Crystal record: K2TiH5 (P4/mmm)

This crystal was derived from Rb2CrH5 (P4/mmm; itself a constructed crystal) by replacing Rb by K, then replacing Cr by Ti.

We optimised the atoms and lattice with plane-wave PBEsol in our DFT code, keeping the symmetry. We then ran the hybrid HSE06 (our DFT code) and mBEEF (VASP) on the result. For comparison we relaxed it with the machine-learned potential PET-OMat-S.

Computing times, on virtual CPUs of a shared Intel Xeon server
Method | k-points | One run
PBEsol (our DFT code) | 6×6×6 | 2.7 min on 1 CPU
mBEEF (VASP) | 6×6×6 | not given
r2SCAN (VASP) | 6×6×6 | not given
HSE06 (our DFT code) | 6×6×6 | 94 s on 12 CPUs
HISS (our DFT code) | 3×3×3 | 2.1 min on 2 CPUs
PET-OMat-S | n/a | under 1 s on 1 CPU
PBEsol+DMFT (w2dynamics) | 10×6×6 | not given
One run is the wall time to compute the 16-atom cell from scratch, at fixed geometry with those k-points, plus any analysis of its bands, orbitals and charges, which differs between methods. DMFT's k-points and times are for primitive cells, which can have fewer atoms, and one run covers its bands and all the iterations of its loop.

A machine-learned potential finds that this structure, once disturbed, distorts and gains at least 11 meV per atom. HSE06 tends to make a metal's bands too wide and its moments too large, so a GGA is often nearer to measurement. mBEEF is a meta-GGA that was fitted to molecules, solids and adsorption together. The density of states is a broadened average over interpolated bands, and can be 20% or more from the value at the Fermi level itself. The spins were started antiparallel, and another order may lie lower. A review of the runs doubts the band gap, density of states and formation energy from HSE06 (our DFT code) and HISS (our DFT code), as the run may have ended in a false, metastable or unconverged electronic or spin state.

{"space_group": "P4/mmm (No. 123)", "abc_angstrom": [6.141, 6.141, 3.627], "angles": [90, 90, 90], "sites": [["H", "1b", 0, 0, 0.5], ["H", "4j", 0.214, 0.214, 0], ["Ti", "1a", 0, 0, 0], ["K", "2e", 0, 0.5, 0.5]]}

At 0 K, PET-OMat-S finds it unstable, with imaginary vibration at the zone centre (down to 267i cm⁻¹).

Formation energy (eV/atom): PBEsol gives −0.129, PET-OMat-S gives −0.135
Volume per atom (Å³): PBEsol gives 17.10, PET-OMat-S gives 17.93
Density of states within 0.4 eV of E_F (states/eV per atom): PBEsol gives 0.49, HSE06 gives 0.33, mBEEF gives 0.34

It has no band gap in PBEsol, and the states at the Fermi level are mainly Ti d. It has none in HSE06 either. Dynamical mean-field theory (PBEsol+DMFT in w2dynamics; U = 3.7 eV and J = 0.57 eV on Ti d) describes the paramagnet at 600 K. Such results depend on U and J. The paramagnet is a metal whose quasiparticles are damped, so its mass enhancement is rough. It has a mass enhancement of 2.9 and unscreened d moments of up to 0.8 μB.